Relaxed structures: I4/mmm In(101) on Pmmn Cu3Sn(100)

6 cells of In(101) on 2 of Cu3Sn(100), with [1-3-1] along [010]; the film is strained by −4.4% and −5.0% in the plane and +7.1% along its normal. The learned potential PET-MAD placed the film on the substrate, for up to three pairs of terminations. DFT then relaxed up to 6 Å on each side of the interface, with the rest of the substrate held and the rest of the film rigid, and the same atoms of each slab alone.

The strained slab of I4/mmm In(101) alone (In30), relaxed in r2SCAN+rVV10:
30
Lattice="0 5.4595 0 -9.5132 0 0 0 0 25.6" pbc="T T F"
In -8.473 0.902 6.937
In -5.302 0.902 6.937
In -2.131 0.902 6.937
In -6.888 3.632 6.937
In -3.716 3.632 6.937
In -0.545 3.632 6.937
In -8.46 2.64 9.855
In -5.289 2.64 9.855
In -2.118 2.64 9.855
In -6.874 5.369 9.855
In -3.703 5.369 9.855
In -0.532 5.369 9.855
In -6.862 1.807 12.8
In -3.691 1.807 12.8
In -0.52 1.807 12.8
In -8.447 4.537 12.8
In -5.276 4.537 12.8
In -2.105 4.537 12.8
In -8.423 0.904 15.649
In -5.252 0.904 15.649
In -2.081 0.904 15.649
In -6.838 3.634 15.649
In -3.667 3.634 15.649
In -0.496 3.634 15.649
In -6.816 0.011 18.489
In -3.645 0.011 18.489
In -0.474 0.011 18.489
In -8.402 2.741 18.489
In -5.231 2.741 18.489
In -2.06 2.741 18.489
